Relaxed structures from a DFT study of interstitial H in amorphous InGaZnO4

They can include metastable forms and reference structures, such as a clean host or a free molecule. Learned potentials proposed many of the starting structures, and made any amorphous part.

A periodic cell (Ga24HIn24O96Zn24, charge -1), relaxed in HSE06:
169
Lattice="12.9318 0 0 0 12.9318 0 0 0 12.9318" pbc="T T T"
O 10.526 7.848 0.042
O 11.166 1.661 0.059
In 7.773 3.493 0.115
O 4.586 8.634 0.234
Zn 2.709 8.988 0.3
Zn 11.099 6.078 0.415
O 0.113 6.299 0.351
In 6.365 7.151 0.386
O 7.974 1.387 0.468
O 2.594 1.58 0.553
Ga 3.327 5.427 0.657
O 7.744 5.543 0.7
O 1.337 12.07 0.716
O 5.094 0.906 0.78
Ga 1.424 2.942 0.842
O 1.034 9.165 1.067
Ga 0.108 10.819 1.115
In 5.63 10.184 1.254
O 4.924 5.851 1.357
In 11.018 3.259 1.493
Ga 8.663 11.566 1.587
O 2.264 4.329 1.743
Ga 0.521 7.516 1.654
Zn 2.532 0.001 1.835
Zn 10.415 8.604 1.799
O 0.023 2.637 1.961
O 8.94 3.342 1.978
O 6.807 8.603 1.953
O 6.864 11.799 2.003
O 10.824 5.321 2.247
O 4.064 11.304 2.308
O 9.501 10.162 2.423
In 8.715 5.443 2.521
O 1.96 6.71 2.469
O 9.622 12.875 2.49
In 8.382 1.504 2.769
O 12.151 8.049 2.849
O 12.45 10.94 2.835
In 5.273 0.147 2.874
Zn 5.322 5.416 3.121
O 9.361 7.412 3.127
O 6.428 1.842 3.219
Ga 1.509 5.006 3.337
O 3.126 0.771 3.433
Zn 10.777 11.629 3.509
In 8.014 8.958 3.59
Ga 12.927 2.363 3.809
O 11.144 2.782 3.84
O 7.134 5.064 3.847
O 2.387 9.129 3.775
Ga 2.915 7.419 3.897
Zn 0.372 9.562 3.854
Ga 3.638 10.514 3.942
Zn 3.283 2.598 4.023
In 11.144 6.524 3.997
O 4.68 7.013 4.098
O 1.515 3.331 4.174
O 4.562 3.953 4.241
O 12.876 5.432 4.328
O 5.248 9.771 4.389
O 0.252 0.743 4.581
In 6.456 3.193 4.804
O 2.383 5.88 4.883
O 5.43 12.558 4.944
O 8.546 2.258 4.976
O 9.482 5.182 4.99
O 8.203 10.348 5.04
Ga 1.942 0.225 5.092
O 2.629 11.468 5.121
Ga 10.036 3.352 5.151
O 7.231 7.632 5.302
Ga 5.427 8.261 5.416
O 10.63 11.978 5.375
Ga 7.658 5.818 5.591
Zn 6.479 11.063 5.59
Zn 4.236 5.617 5.743
O 0.31 9.487 5.751
O 3.028 1.518 5.905
Ga 0.881 5.393 5.964
O 11.309 7.112 6.004
Zn 12.065 12.872 6.2
O 6.161 4.907 6.304
Ga 9.381 11.094 6.436
In 4.849 0.67 6.6
Zn 8.095 1.237 6.635
O 6.324 2.183 6.649
O 4.293 7.497 6.638
Zn 1.579 10.678 6.611
Ga 12.671 8.114 6.744
O 0.586 3.783 6.773
O 7.824 12.22 6.828
O 10.519 3.547 6.896
O 0.927 12.554 6.862
O 6.032 9.529 6.974
O 3.402 4.633 7.238
In 10.355 5.654 7.153
O 9.602 9.366 7.197
O 8.399 6.229 7.339
O 0.885 6.686 7.255
In 7.836 8.428 7.304
In 2.348 2.821 7.352
In 5.332 3.854 7.969
O 11.768 1.067 8.089
In 4.293 8.962 8.131
O 10.283 11.635 8.108
O 2.59 10.163 8.158
O 4.217 2.095 8.26
In 12.131 3.249 8.305
O 5.224 12.499 8.315
O 12.439 8.658 8.473
O 8.577 1.163 8.657
Zn 2.8 5.875 8.681
Zn 10.792 9.801 8.739
O 11.55 5.296 8.757
H 2.92 11.898 8.777
In 0.674 0.178 8.915
Ga 10.263 0.326 8.935
In 7.205 12.329 8.861
O 1.205 2.425 9.049
Zn 12.812 6.663 9.144
O 2.772 12.8 9.13
O 7.228 7.815 9.18
Zn 7.738 5.93 9.34
O 3.045 7.634 9.312
O 6.663 4.222 9.536
Ga 4.456 0.795 9.603
O 3.964 4.491 9.739
In 1.292 9.423 9.678
O 0.15 11.193 9.723
O 7.762 10.721 9.945
Zn 7.503 2.362 9.997
O 5.08 9.433 10.089
O 11.327 2.978 10.237
O 1.289 5.411 10.178
O 6.327 0.759 10.442
Ga 6.885 9.169 10.419
O 9.298 5.875 10.506
In 2.259 3.48 10.624
O 10.211 9.292 10.563
O 10.324 12.747 10.728
Ga 10.111 4.259 10.924
O 0.201 7.877 10.86
O 3.592 1.706 11.014
O 0.33 0.627 11.078
Ga 5.255 4.581 11.05
In 4.056 7.81 11.124
Zn 9.318 10.915 11.14
Zn 12.104 11.923 11.25
O 8.738 3.05 11.259
O 2.637 9.517 11.34
Zn 4.085 10.897 11.295
Zn 9.231 7.638 11.407
O 5.507 6.34 11.473
Ga 12.264 2.146 11.609
Ga 1.034 6.45 11.692
Zn 11.723 8.916 11.773
In 2.301 12.831 11.842
O 7.515 8.394 11.959
O 5.902 3.232 12.147
O 0.731 3.269 12.103
O 5.702 11.127 12.326
Zn 9.6 0.76 12.405
O 3.509 4.023 12.365
O 2.663 6.789 12.494
In 6.609 0.01 12.56
O 10.768 4.396 12.621
Ga 4.296 2.252 12.72
O 11.863 10.653 12.662
O 8.661 11.847 12.706
